Relaxed point defects in CuNb3O8 (P21/c)

Each is one defect in a periodic cell, named by the atoms that it adds and removes. Nearby atoms may have rearranged, and its site needn't be the most stable one. Unless it was free, the lattice is the bulk crystal's, which may come from another functional.

One O vacancy (Cu8Nb24O63, charge +2), loosely relaxed in r2SCAN:
95
Lattice="7.5227 -5.0467 -0.0145 7.5227 5.0467 -0.0145 2.9837 0 14.6112" pbc="T T T"
O 6.206 -2.116 0.625
O 2.43 -0.492 0.607
O 10.006 -0.498 0.565
O 6.222 2.95 0.687
Nb 12.819 1.278 1.019
Cu 8.952 -3.823 1.149
Nb 5.302 1.268 1.057
Cu 9.034 1.293 1.157
O 7.181 0.438 1.389
O 3.587 2.133 1.403
O 11.078 2.135 1.391
O 14.62 0.414 1.495
O 8.589 -2.054 2.236
O 4.763 -0.357 2.236
Nb 6.938 -1.203 2.298
O 12.277 -0.348 2.29
O 8.575 3.048 2.315
Nb 3.077 -1.321 2.445
Nb 10.609 -1.331 2.384
Nb 6.867 3.755 2.391
O 5.763 -2.83 3.053
O 9.67 0.339 3.125
O 2.129 0.356 3.193
O 5.859 2.121 3.162
O 10.623 -2.176 4.101
O 10.639 2.831 4.101
O 6.841 -0.477 4.157
O 14.384 -0.396 4.344
Nb 13.451 1.345 4.666
Nb 9.72 -3.815 4.838
Nb 9.917 1.046 4.851
Nb 5.824 1.134 4.87
O 7.918 -3 5.036
O 8.087 1.959 5.001
O 4.123 0.385 5.062
O 11.802 0.426 5.082
O 9.136 -0.449 5.829
O 5.641 -2.306 5.942
O 5.72 2.825 5.859
O 9.073 4.72 5.9
Nb 7.631 3.478 6.02
Cu 11.518 -1.308 6.142
Cu 3.836 -1.323 6.172
Nb 7.448 -1.304 6.242
O 6.529 0.33 6.635
O 10.333 -2.987 6.675
O 10.3 2.053 6.693
O 7.695 3.056 7.831
O 7.717 -2.076 7.916
O 11.481 -0.367 7.945
O 3.935 -0.377 7.972
Nb 10.559 -3.775 8.372
Nb 10.585 1.271 8.39
Cu 6.694 1.308 8.462
O 8.827 -4.627 8.704
O 12.38 -2.875 8.699
O 8.834 0.411 8.709
Cu 14.241 1.365 8.683
O 12.386 2.178 8.718
O 13.851 -0.435 9.494
O 10.023 -2.119 9.555
O 6.352 -0.469 9.576
O 10 2.924 9.552
Nb 4.654 -1.21 9.718
Nb 12.176 -1.238 9.691
Nb 8.336 3.865 9.72
Nb 8.366 -1.157 9.766
O 3.606 0.419 10.422
O 11.127 0.409 10.409
O 7.335 2.198 10.415
O 7.382 -2.821 10.499
O 15.903 -0.33 11.383
O 12.159 -2.118 11.457
O 8.42 -0.322 11.458
O 12.146 2.933 11.459
Nb 14.936 1.331 12.139
Nb 7.402 1.353 12.106
Nb 11.105 -3.76 12.189
Nb 11.096 1.296 12.184
O 9.421 -2.997 12.333
O 5.752 0.386 12.325
O 13.264 0.391 12.3
O 9.406 2.07 12.319
O 14.443 -2.127 13.137
O 6.918 -2.139 13.199
O 3.373 -0.358 13.183
O 10.898 -0.356 13.164
Cu 9.043 -1.22 13.38
Cu 9.05 3.815 13.41
Nb 5.188 -1.257 13.515
Nb 12.703 -1.262 13.48
O 11.821 -2.909 13.923
O 11.809 2.144 13.919
O 8.04 0.505 14.003
O 15.576 0.455 13.979

One O vacancy (Cu8Nb24O63, charge +1, atomic moments summing to 0.9 μB), loosely relaxed in r2SCAN:
95
Lattice="7.5227 -5.0467 -0.0145 7.5227 5.0467 -0.0145 2.9837 0 14.6112" pbc="T T T"
O 10.012 -0.486 0.55
O 6.216 -2.117 0.623
O 2.441 -0.487 0.593
O 6.224 2.957 0.69
Nb 12.809 1.288 1.03
Cu 8.952 -3.818 1.149
Nb 5.289 1.283 1.066
Cu 9.033 1.297 1.153
O 7.179 0.436 1.377
O 3.587 2.142 1.385
O 11.085 2.153 1.383
O 14.624 0.412 1.487
O 8.602 -2.053 2.243
O 4.775 -0.355 2.233
Nb 6.947 -1.199 2.294
O 12.284 -0.329 2.296
O 8.584 3.051 2.308
Nb 10.611 -1.32 2.415
Nb 6.874 3.764 2.399
Nb 3.075 -1.297 2.47
O 5.779 -2.824 3.04
O 9.652 0.37 3.097
O 5.875 2.114 3.149
O 2.132 0.354 3.178
O 10.663 -2.166 4.094
O 6.859 -0.48 4.15
O 10.678 2.819 4.092
O 14.371 -0.407 4.336
Nb 13.436 1.351 4.67
Nb 9.907 1.03 4.839
Nb 9.716 -3.814 4.85
Nb 5.819 1.127 4.87
O 8.12 1.988 5.003
O 7.869 -3.03 5.064
O 4.147 0.363 5.056
O 11.794 0.416 5.105
O 9.128 -0.471 5.818
O 5.617 -2.292 5.939
O 5.714 2.802 5.859
O 9.085 4.706 5.91
Nb 7.624 3.499 6.023
Cu 11.524 -1.318 6.149
Cu 3.811 -1.333 6.176
Nb 7.447 -1.325 6.227
O 6.537 0.321 6.625
O 10.337 -2.984 6.68
O 10.298 2.042 6.7
O 7.685 3.061 7.843
O 7.709 -2.081 7.922
O 11.476 -0.374 7.948
O 3.933 -0.381 7.971
Nb 10.563 -3.778 8.374
Cu 6.698 1.299 8.448
Nb 10.579 1.266 8.39
O 8.832 -4.628 8.713
O 12.385 -2.88 8.702
O 8.825 0.408 8.709
Cu 14.232 1.362 8.681
O 12.378 2.177 8.719
O 13.844 -0.43 9.496
O 10.026 -2.115 9.556
O 6.344 -0.468 9.578
O 9.996 2.922 9.556
Nb 4.649 -1.211 9.716
Nb 12.172 -1.241 9.693
Nb 8.329 3.858 9.712
Nb 8.358 -1.166 9.758
O 3.604 0.419 10.425
O 11.125 0.408 10.412
O 7.335 2.197 10.425
O 7.383 -2.825 10.502
O 8.414 -0.324 11.45
O 15.896 -0.332 11.379
O 12.156 -2.121 11.454
O 12.143 2.931 11.457
Nb 7.405 1.35 12.117
Nb 14.939 1.323 12.145
Nb 11.106 -3.76 12.196
Nb 11.097 1.296 12.189
O 9.423 -2.995 12.33
O 5.749 0.387 12.325
O 13.261 0.394 12.299
O 9.41 2.073 12.318
O 14.443 -2.12 13.13
O 6.919 -2.135 13.189
O 3.37 -0.361 13.182
O 10.895 -0.357 13.161
Cu 9.041 -1.219 13.386
Cu 9.049 3.815 13.419
Nb 5.19 -1.256 13.516
Nb 12.704 -1.258 13.488
O 11.819 -2.908 13.923
O 11.809 2.143 13.919
O 8.04 0.517 14.001
O 15.577 0.465 13.978

One Cu vacancy (Cu7Nb24O64, charge -1), loosely relaxed in r2SCAN:
95
Lattice="7.5227 -5.0467 -0.0145 7.5227 5.0467 -0.0145 2.9837 0 14.6112" pbc="T T T"
O 2.536 -0.578 0.569
O 9.977 -0.501 0.563
O 6.232 2.915 0.641
O 6.196 -2.128 0.659
Nb 5.358 1.264 1.065
Nb 12.82 1.255 1.077
Cu 9.01 1.24 1.162
O 14.583 0.347 1.397
O 7.152 0.371 1.416
O 3.651 2.139 1.448
O 11.112 2.127 1.46
O 12.241 -0.38 2.249
O 8.618 -1.958 2.339
O 4.77 -0.366 2.267
O 8.609 3.006 2.255
Nb 10.587 -1.388 2.411
Nb 3.076 -1.264 2.433
Nb 6.914 -1.296 2.386
Nb 6.931 3.799 2.382
O 5.884 -2.918 3.132
O 9.656 0.39 3.132
O 5.886 2.141 3.117
O 2.118 0.334 3.204
O 10.665 2.901 4.13
O 10.672 -2.163 4.155
O 6.879 -0.384 4.159
O 14.42 -0.384 4.156
Nb 9.686 -3.822 4.827
Nb 9.7 1.237 4.784
Nb 5.856 1.265 4.881
Nb 13.378 1.253 4.889
O 8.011 -2.894 5.024
O 4.17 0.496 5.041
O 11.688 0.492 5.019
O 8.008 2.159 5.011
O 9.186 -0.363 5.839
O 5.648 -2.143 5.874
O 5.644 2.907 5.875
O 9.187 4.682 5.874
Cu 3.792 -1.289 6.11
Cu 11.309 -1.284 6.098
Nb 7.469 -1.225 6.192
Nb 7.465 3.803 6.196
O 6.564 0.412 6.631
O 14.086 0.403 6.625
O 10.298 -3.013 6.715
O 10.302 2.036 6.705
O 7.723 -2.014 7.876
O 11.461 -0.403 7.936
O 7.724 3.023 7.883
O 3.949 -0.408 7.954
Nb 10.586 -3.804 8.381
Nb 10.573 1.25 8.37
Cu 6.72 1.289 8.467
Cu 14.239 1.294 8.452
O 8.849 -4.664 8.743
O 12.392 -2.899 8.697
O 8.841 0.382 8.736
O 12.386 2.146 8.704
O 10.017 -2.15 9.559
O 6.342 -0.484 9.574
O 13.868 -0.484 9.555
O 10.015 2.899 9.56
Nb 4.652 -1.248 9.698
Nb 8.346 -1.213 9.747
Nb 12.176 -1.246 9.675
Nb 8.345 3.839 9.75
O 7.362 -2.891 10.434
O 3.62 0.387 10.427
O 11.133 0.385 10.41
O 7.365 2.157 10.443
O 12.143 -2.138 11.422
O 8.391 -0.365 11.438
O 15.914 -0.367 11.429
O 12.142 2.905 11.442
Nb 7.412 1.315 12.138
Nb 14.92 1.314 12.122
Nb 11.096 -3.764 12.199
Nb 11.105 1.274 12.183
O 9.402 -3.005 12.307
O 5.74 0.378 12.323
O 13.255 0.364 12.295
O 9.416 2.039 12.305
O 6.894 -2.142 13.132
O 14.437 -2.146 13.14
O 3.355 -0.382 13.165
O 10.887 -0.376 13.155
Cu 9.039 -1.247 13.43
Cu 9.031 3.813 13.425
Nb 5.166 -1.254 13.516
Nb 12.692 -1.287 13.502
O 11.795 -2.898 13.859
O 11.815 2.119 13.913
O 8.048 0.491 13.996
O 15.532 0.504 13.986

One Nb vacancy (Cu8Nb23O64, charge -5), loosely relaxed in r2SCAN:
95
Lattice="7.5227 -5.0467 -0.0145 7.5227 5.0467 -0.0145 2.9837 0 14.6112" pbc="T T T"
O 10.03 -0.504 0.527
O 6.217 -2.127 0.593
O 2.446 -0.498 0.565
O 6.212 2.927 0.612
Nb 5.329 1.315 1.137
Nb 12.879 1.295 1.109
Cu 8.969 -3.832 1.181
Cu 8.986 1.229 1.173
O 7.133 0.36 1.308
O 14.637 0.354 1.392
O 3.572 2.147 1.418
O 11.115 2.129 1.421
O 8.625 -2.033 2.205
O 4.771 -0.399 2.223
O 12.291 -0.391 2.241
O 8.615 3.002 2.262
Nb 6.932 -1.247 2.39
Nb 3.081 -1.325 2.504
Nb 10.607 -1.294 2.451
Nb 6.892 3.724 2.467
O 5.881 -2.855 3.065
O 9.634 0.334 3.097
O 2.146 0.356 3.121
O 5.897 2.127 3.072
O 6.945 -0.321 4.026
O 10.689 -2.17 4.11
O 14.448 -0.438 4.124
O 10.655 2.912 4.135
Nb 9.674 -3.819 4.831
O 8.013 -3.06 4.837
O 11.78 0.635 4.902
Nb 9.74 1.064 4.901
O 4.197 0.476 5.012
Nb 13.471 1.522 4.991
Nb 5.989 1.046 5.135
O 8.042 2.095 5.075
O 5.627 2.937 5.806
O 9.18 4.65 5.829
O 5.455 -2.071 5.902
O 9.533 -0.385 5.921
Cu 11.358 -1.292 6.031
Cu 3.678 -1.223 6.127
Nb 7.406 3.775 6.108
O 14.088 0.405 6.579
O 10.31 -3.059 6.708
O 10.294 2.104 6.74
O 6.467 0.489 6.764
O 11.503 -0.374 7.947
O 7.697 3.103 7.876
O 7.729 -2.203 7.976
O 3.926 -0.376 8.004
Nb 10.551 -3.762 8.406
Nb 10.564 1.255 8.366
Cu 14.164 1.266 8.378
Cu 6.752 1.287 8.496
O 12.402 -2.882 8.724
O 8.85 0.419 8.739
O 12.372 2.159 8.736
O 8.882 -4.672 8.793
Nb 8.25 -1.32 9.431
O 13.839 -0.422 9.549
O 10.066 -2.109 9.567
O 6.31 -0.482 9.632
O 10 2.908 9.569
Nb 4.619 -1.237 9.707
Nb 12.154 -1.24 9.689
Nb 8.29 3.801 9.729
O 11.131 0.401 10.427
O 7.344 2.142 10.444
O 3.613 0.409 10.466
O 7.404 -2.852 10.568
O 8.369 -0.385 11.439
O 15.874 -0.376 11.414
O 12.15 -2.128 11.461
O 12.12 2.912 11.47
Nb 7.482 1.135 12.094
Nb 11.13 -3.776 12.235
Nb 11.1 1.25 12.213
Nb 14.964 1.302 12.176
O 9.434 -3.027 12.345
O 5.703 0.371 12.349
O 13.253 0.385 12.321
O 9.417 2.044 12.3
O 14.455 -2.143 13.105
O 6.88 -2.145 13.199
O 3.328 -0.39 13.189
O 10.901 -0.394 13.156
Cu 9.042 -1.232 13.401
Cu 8.982 3.792 13.422
Nb 5.158 -1.286 13.523
Nb 12.794 -1.308 13.47
O 11.827 -2.93 13.945
O 11.787 2.107 13.948
O 15.562 0.503 14.014
O 7.998 0.557 14.02

One Nb vacancy (Cu8Nb23O64, charge -4, atomic moments summing to 1 μB), loosely relaxed in r2SCAN:
95
Lattice="7.5227 -5.0467 -0.0145 7.5227 5.0467 -0.0145 2.9837 0 14.6112" pbc="T T T"
O 10.024 -0.505 0.539
O 6.218 -2.127 0.6
O 2.438 -0.495 0.57
O 6.205 2.924 0.618
Nb 5.332 1.305 1.129
Nb 12.893 1.289 1.102
Cu 8.972 -3.833 1.186
Cu 8.986 1.226 1.171
O 7.132 0.356 1.319
O 14.638 0.348 1.401
O 3.564 2.136 1.418
O 11.118 2.122 1.412
O 8.621 -2.047 2.218
O 4.763 -0.403 2.233
O 12.286 -0.395 2.244
O 8.609 2.989 2.256
Nb 6.934 -1.252 2.392
Nb 10.616 -1.307 2.435
Nb 3.082 -1.338 2.476
Nb 6.891 3.711 2.47
O 5.881 -2.864 3.08
O 2.143 0.342 3.139
O 9.631 0.316 3.108
O 5.888 2.122 3.085
O 6.942 -0.329 4.039
O 10.696 -2.19 4.109
O 14.452 -0.443 4.132
O 10.645 2.867 4.102
Nb 9.665 -3.802 4.819
O 7.997 -3.072 4.865
O 11.787 0.592 4.908
Nb 9.727 1.063 4.89
Nb 13.456 1.511 4.989
O 4.189 0.421 5.059
Nb 5.984 1.034 5.137
O 8.038 2.086 5.078
O 5.629 2.928 5.828
O 5.391 -2.078 5.891
O 9.565 -0.381 5.938
O 9.224 4.64 5.855
Cu 11.374 -1.282 6.02
Cu 3.637 -1.219 6.09
Nb 7.42 3.778 6.108
O 14.096 0.406 6.576
O 10.322 -3.046 6.701
O 10.317 2.127 6.722
O 6.474 0.486 6.764
O 7.703 3.101 7.865
O 7.731 -2.205 7.983
O 11.51 -0.354 7.954
O 3.931 -0.349 8.019
Nb 10.541 -3.742 8.408
Nb 10.557 1.259 8.364
Cu 14.148 1.275 8.371
Cu 6.754 1.302 8.491
O 12.397 -2.864 8.723
O 8.858 0.424 8.729
O 12.365 2.173 8.732
O 8.887 -4.669 8.785
Nb 8.25 -1.321 9.439
O 13.847 -0.412 9.54
O 10.071 -2.096 9.57
O 6.314 -0.469 9.62
O 10 2.912 9.558
Nb 4.624 -1.227 9.716
Nb 12.164 -1.232 9.704
Nb 8.295 3.81 9.741
O 11.135 0.417 10.411
O 7.34 2.148 10.428
O 3.615 0.418 10.463
O 7.407 -2.841 10.573
O 8.37 -0.374 11.436
O 15.881 -0.371 11.414
O 12.156 -2.121 11.461
O 12.122 2.919 11.465
Nb 7.478 1.144 12.085
Nb 11.128 -3.772 12.235
Nb 11.095 1.255 12.209
Nb 14.96 1.311 12.181
O 9.433 -3.02 12.348
O 5.705 0.374 12.347
O 13.256 0.387 12.317
O 9.414 2.053 12.294
O 14.456 -2.138 13.103
O 10.902 -0.387 13.149
O 6.877 -2.142 13.202
O 3.328 -0.385 13.186
Cu 9.046 -1.232 13.396
Cu 8.983 3.79 13.421
Nb 5.156 -1.281 13.522
Nb 12.794 -1.303 13.472
O 11.829 -2.924 13.942
O 11.785 2.112 13.94
O 15.566 0.499 14.012
O 7.999 0.556 14.016

One interstitial O atom (Cu8Nb24O65, charge -2), loosely relaxed in r2SCAN:
97
Lattice="7.5227 -5.0467 -0.0145 7.5227 5.0467 -0.0145 2.9837 0 14.6112" pbc="T T T"
O 2.474 -0.497 0.542
O 10.509 -0.185 0.514
O 6.236 2.881 0.632
O 6.176 -2.216 0.756
Cu 8.839 -3.912 0.989
O 8.782 -1.645 1.081
Nb 12.66 1.133 1.088
Nb 5.375 1.23 1.095
Cu 8.975 1.299 1.182
O 14.59 0.361 1.383
O 3.656 2.138 1.439
O 11.112 2.218 1.437
O 7.156 0.334 1.462
O 8.594 3.056 2.243
Nb 7.093 -1.41 2.34
Nb 10.422 -1.371 2.323
O 4.756 -0.38 2.263
O 12.306 -0.424 2.308
Nb 6.876 3.788 2.408
Nb 3.064 -1.239 2.501
O 2.063 0.404 3.102
O 9.633 0.387 3.083
O 5.927 2.089 3.077
O 5.958 -2.952 3.162
O 8.74 -2.185 3.273
O 10.955 -2.129 4.133
O 6.828 -0.443 4.127
O 10.641 2.888 4.12
O 14.411 -0.396 4.164
Nb 9.631 -3.538 4.645
Nb 5.773 1.213 4.835
Nb 9.675 1.151 4.817
O 4.067 0.496 4.942
Nb 13.364 1.257 4.921
O 11.64 0.508 5.032
O 8.05 2.151 4.989
O 7.847 -3.031 5.319
O 9.068 -0.422 5.785
O 1.642 -0.276 5.766
O 5.711 2.844 5.826
O 5.509 -2.137 5.89
Cu 11.441 -1.271 6.055
Cu 3.638 -1.243 6.054
Nb 7.55 3.828 6.134
Nb 7.338 -1.257 6.212
O 10.274 -2.984 6.637
O 13.991 0.3 6.646
O 6.458 0.401 6.609
O 10.24 2.018 6.701
O 7.639 -2.008 7.911
O 3.914 -0.413 7.914
O 11.426 -0.418 7.92
O 7.738 3.026 7.86
Nb 10.558 -3.788 8.29
Nb 10.527 1.223 8.365
Cu 6.706 1.3 8.413
Cu 14.202 1.257 8.433
O 8.844 -4.659 8.703
O 12.37 -2.911 8.667
O 8.8 0.365 8.718
O 12.347 2.127 8.687
O 9.995 -2.159 9.518
O 6.301 -0.485 9.566
O 13.837 -0.496 9.55
O 9.997 2.888 9.552
Nb 4.62 -1.257 9.661
Nb 12.147 -1.27 9.671
Nb 8.321 3.828 9.694
Nb 8.305 -1.241 9.765
O 3.599 0.37 10.372
O 11.117 0.368 10.423
O 7.336 -2.908 10.459
O 7.383 2.173 10.475
O 12.121 -2.128 11.42
O 15.912 -0.362 11.385
O 8.369 -0.347 11.404
O 12.144 2.866 11.427
Nb 11.078 -3.752 12.114
Nb 14.925 1.259 12.139
Nb 11.131 1.252 12.192
Nb 7.406 1.354 12.185
O 9.407 -2.954 12.264
O 5.782 0.34 12.272
O 9.438 2.018 12.339
O 13.25 0.341 12.399
O 3.394 -0.387 13.096
O 6.916 -2.173 13.155
O 14.332 -2.151 13.173
O 10.897 -0.394 13.237
Cu 9.104 3.779 13.414
Nb 5.194 -1.27 13.476
Cu 9.032 -1.286 13.531
Nb 12.638 -1.249 13.741
O 11.855 -3.044 13.785
O 15.708 0.513 13.918
O 11.81 2.13 13.919
O 8.062 0.47 14

One interstitial Cu atom (Cu9Nb24O64, charge +1), loosely relaxed in r2SCAN:
97
Lattice="7.5227 -5.0467 -0.0145 7.5227 5.0467 -0.0145 2.9837 0 14.6112" pbc="T T T"
O 2.505 -0.488 0.631
O 9.983 -0.51 0.591
O 6.222 -2.106 0.683
O 6.291 2.859 0.745
Nb 5.308 1.217 1.121
Nb 12.858 1.307 1.135
Cu 8.969 -3.827 1.168
Cu 8.991 1.235 1.181
O 7.148 0.366 1.443
O 14.645 0.356 1.435
O 3.615 2.158 1.468
O 11.116 2.154 1.478
O 8.621 -2.066 2.289
O 4.782 -0.375 2.316
O 12.28 -0.382 2.288
O 8.639 3 2.317
Nb 6.947 -1.27 2.428
Nb 3.095 -1.311 2.522
Nb 10.606 -1.309 2.492
Nb 6.95 3.76 2.457
O 5.875 -2.903 3.145
O 2.099 0.367 3.167
O 9.618 0.367 3.152
O 5.886 2.142 3.167
O 10.659 -2.152 4.179
O 6.894 -0.379 4.19
O 14.413 -0.365 4.186
O 10.673 2.897 4.195
Nb 9.659 -3.828 4.844
Nb 9.659 1.213 4.85
Nb 5.831 1.251 4.919
Nb 13.347 1.276 4.912
O 7.991 -2.884 5.034
O 4.141 0.493 5.032
O 11.668 0.495 5.025
O 8 2.169 5.028
O 5.62 -2.126 5.897
O 9.176 -0.37 5.871
O 5.624 2.911 5.889
O 9.167 4.677 5.867
Cu 3.758 -1.277 6.138
Cu 11.297 -1.279 6.116
Nb 7.441 -1.235 6.216
Nb 7.422 3.824 6.189
O 6.549 0.412 6.649
O 14.06 0.418 6.639
O 10.291 -3.012 6.71
O 10.281 2.03 6.721
O 7.717 -2.023 7.89
O 7.691 3.002 7.874
O 3.938 -0.409 7.968
O 11.444 -0.409 7.956
Nb 10.579 -3.802 8.374
Nb 10.567 1.254 8.391
Cu 6.703 1.291 8.467
Cu 14.215 1.303 8.46
O 8.835 -4.661 8.718
O 12.379 -2.916 8.725
O 12.369 2.147 8.718
O 8.828 0.385 8.752
O 13.825 -0.475 9.527
O 10.009 -2.164 9.576
O 6.333 -0.462 9.573
O 9.985 2.902 9.56
Nb 8.292 3.828 9.648
Nb 12.15 -1.253 9.676
Nb 4.66 -1.245 9.705
Nb 8.344 -1.213 9.739
O 7.306 -2.869 10.419
O 11.128 0.376 10.435
O 3.587 0.364 10.455
O 7.335 2.164 10.455
O 15.805 -0.307 11.351
O 12.116 -2.135 11.473
O 8.357 -0.413 11.455
O 12.142 2.913 11.467
Nb 7.387 1.255 12.101
Nb 14.881 1.35 12.098
Nb 11.093 -3.734 12.18
Nb 11.162 1.237 12.209
O 9.383 -3.026 12.306
O 5.718 0.351 12.331
O 13.225 0.371 12.335
O 9.4 1.885 12.262
Cu 9.63 3.771 12.314
O 14.352 -2.19 13.116
O 6.93 -2.096 13.159
O 10.846 -0.399 13.198
O 3.433 -0.323 13.261
Cu 9.002 -1.251 13.434
Nb 12.626 -1.284 13.531
Nb 5.216 -1.267 13.572
O 11.829 2.124 13.95
O 11.773 -2.938 13.957
O 8.019 0.508 14.031
O 15.466 0.637 14.015
Cu 15.621 -1.246 14.208

One interstitial Nb atom (Cu8Nb25O64, charge +5), loosely relaxed in r2SCAN:
97
Lattice="7.5227 -5.0467 -0.0145 7.5227 5.0467 -0.0145 2.9837 0 14.6112" pbc="T T T"
O 10.081 -0.479 0.631
O 2.454 -0.318 0.623
O 6.262 -2.057 0.715
O 6.152 2.936 0.8
Nb 5.296 1.253 1.104
Nb 9.066 -3.688 1.183
Cu 8.946 1.287 1.195
Nb 12.749 1.454 1.183
O 11.048 2.266 1.398
O 7.343 -4.561 1.509
O 10.991 -2.908 1.46
O 7.136 0.424 1.459
O 8.645 -2.056 2.297
O 4.79 -0.363 2.321
O 12.421 -0.297 2.303
O 8.622 3.08 2.317
Nb 6.901 -1.177 2.477
Nb 3.075 -1.248 2.612
Nb 10.692 -1.121 2.552
Nb 6.893 3.694 2.593
O 5.891 -2.865 3.148
O 2.118 0.469 3.114
O 9.646 0.408 3.158
O 5.888 2.139 3.213
O 10.713 -2.131 4.117
O 6.906 -0.341 4.215
O 14.443 -0.324 4.198
O 10.705 2.905 4.193
Nb 9.686 -3.757 4.949
Nb 13.354 1.293 4.944
O 8.02 -2.846 5.046
O 11.688 0.487 5.022
Nb 5.83 1.247 5.027
Nb 9.658 1.215 4.961
O 8.026 2.197 5.044
O 4.151 0.47 5.053
O 9.193 4.701 5.819
O 5.633 -2.104 5.919
O 9.176 -0.378 5.875
O 5.655 2.944 5.915
Cu 3.78 -1.277 6.198
Cu 11.334 -1.255 6.151
Nb 7.448 3.841 6.239
Nb 7.431 -1.248 6.279
O 14.092 0.446 6.649
O 10.339 -2.954 6.689
O 6.569 0.425 6.708
O 10.326 2.043 6.725
O 7.754 -2.052 7.926
O 7.755 2.996 7.891
O 4.007 -0.387 7.995
O 11.514 -0.391 7.976
Nb 10.641 -3.785 8.376
Nb 10.625 1.253 8.419
Cu 6.772 1.298 8.536
Cu 14.285 1.284 8.527
O 8.907 -4.66 8.672
O 12.438 -2.903 8.739
O 12.442 2.151 8.743
O 8.888 0.393 8.755
O 13.908 -0.47 9.545
O 10.079 -2.167 9.599
O 6.394 -0.461 9.609
O 10.065 2.904 9.591
Nb 4.728 -1.257 9.713
Nb 8.423 -1.207 9.745
Nb 12.237 -1.236 9.686
Nb 8.396 3.844 9.652
O 3.617 0.395 10.423
O 11.198 0.389 10.441
O 7.39 -2.833 10.477
O 7.404 2.171 10.478
O 15.938 -0.202 11.296
O 12.242 -2.092 11.531
O 8.449 -0.424 11.484
O 12.206 2.959 11.533
Nb 11.231 -3.72 12.065
Nb 7.464 1.206 12.079
Nb 15.117 1.422 12.142
Nb 11.214 1.259 12.191
O 5.742 0.397 12.318
O 9.488 1.902 12.302
O 9.526 -2.975 12.365
O 13.39 0.448 12.395
Cu 8.662 3.57 12.677
O 14.426 -2.225 13.2
O 6.975 -2.049 13.203
O 11.016 -0.374 13.206
O 3.501 -0.263 13.173
Nb 5.255 -1.308 13.497
Cu 9.21 -1.229 13.465
Nb 12.883 -1.116 13.493
O 11.846 2.169 13.986
O 11.872 -2.891 14.077
O 8.058 0.504 14.057
O 15.647 0.622 14.106
Cu 9.77 4.44 14.484

One interstitial Nb atom (Cu8Nb25O64, charge +4, atomic moments summing to 0.9 μB), loosely relaxed in r2SCAN:
97
Lattice="7.5227 -5.0467 -0.0145 7.5227 5.0467 -0.0145 2.9837 0 14.6112" pbc="T T T"
O 10.06 -0.484 0.629
O 2.465 -0.356 0.607
O 6.264 -2.064 0.718
O 6.17 2.943 0.79
Nb 5.297 1.27 1.098
Nb 9.082 -3.676 1.208
Cu 8.954 1.296 1.197
Nb 12.762 1.431 1.182
O 11.058 2.254 1.414
O 7.269 -4.539 1.529
O 7.131 0.438 1.468
O 3.513 2.15 1.498
O 8.628 -2.015 2.344
O 4.791 -0.352 2.314
O 12.392 -0.302 2.305
O 8.621 3.095 2.319
Nb 6.9 -1.174 2.485
Nb 10.667 -1.135 2.547
Nb 3.081 -1.244 2.591
Nb 6.898 3.731 2.576
O 2.128 0.472 3.128
O 5.868 -2.849 3.165
O 9.651 0.431 3.165
O 5.888 2.162 3.211
O 10.704 -2.118 4.136
O 6.905 -0.327 4.226
O 14.438 -0.31 4.212
O 10.695 2.923 4.19
Nb 9.684 -3.753 4.947
Nb 13.355 1.304 4.945
O 11.687 0.506 5.023
Nb 9.659 1.23 4.954
Nb 5.83 1.269 5.006
O 8.024 2.21 5.047
O 8.017 -2.839 5.057
O 4.155 0.486 5.056
O 9.19 4.705 5.826
O 5.633 -2.091 5.928
O 9.176 -0.366 5.878
O 5.652 2.956 5.918
Cu 11.33 -1.243 6.14
Cu 3.773 -1.272 6.195
Nb 7.442 3.854 6.24
Nb 7.427 -1.227 6.279
O 10.339 -2.959 6.695
O 6.568 0.445 6.705
O 14.088 0.456 6.662
O 10.329 2.043 6.73
O 7.755 -2.042 7.924
O 7.757 3.001 7.89
O 4.011 -0.395 7.992
O 11.516 -0.398 7.967
Nb 10.647 -3.796 8.379
Nb 10.629 1.246 8.421
Cu 6.78 1.294 8.543
Cu 14.294 1.283 8.532
O 8.908 -4.663 8.67
O 12.444 -2.909 8.734
O 12.445 2.147 8.74
O 8.895 0.387 8.759
O 13.912 -0.477 9.546
O 10.082 -2.174 9.6
O 6.397 -0.464 9.613
O 10.069 2.901 9.589
Nb 4.731 -1.263 9.72
Nb 8.423 -1.22 9.747
Nb 12.239 -1.241 9.682
Nb 8.4 3.836 9.657
O 3.628 0.387 10.417
O 11.206 0.381 10.433
O 7.388 -2.841 10.477
O 7.411 2.166 10.478
O 15.948 -0.202 11.292
O 12.246 -2.104 11.516
O 8.448 -0.433 11.48
O 12.213 2.941 11.521
Nb 11.21 -3.716 12.068
Nb 7.466 1.2 12.087
Nb 11.232 1.24 12.202
Nb 15.081 1.404 12.152
O 5.747 0.389 12.314
O 9.504 1.868 12.297
O 9.507 -2.984 12.358
O 13.384 0.412 12.386
Cu 8.717 3.556 12.64
O 3.492 -0.291 13.144
O 6.973 -2.063 13.197
O 11.014 -0.399 13.204
O 6.93 2.825 13.21
Nb 5.254 -1.302 13.512
Cu 9.199 -1.235 13.463
Nb 12.872 -1.164 13.513
O 11.867 -2.924 14.023
O 8.065 0.498 14.047
O 11.851 2.149 13.977
O 15.626 0.616 14.094
Cu 9.765 4.469 14.481
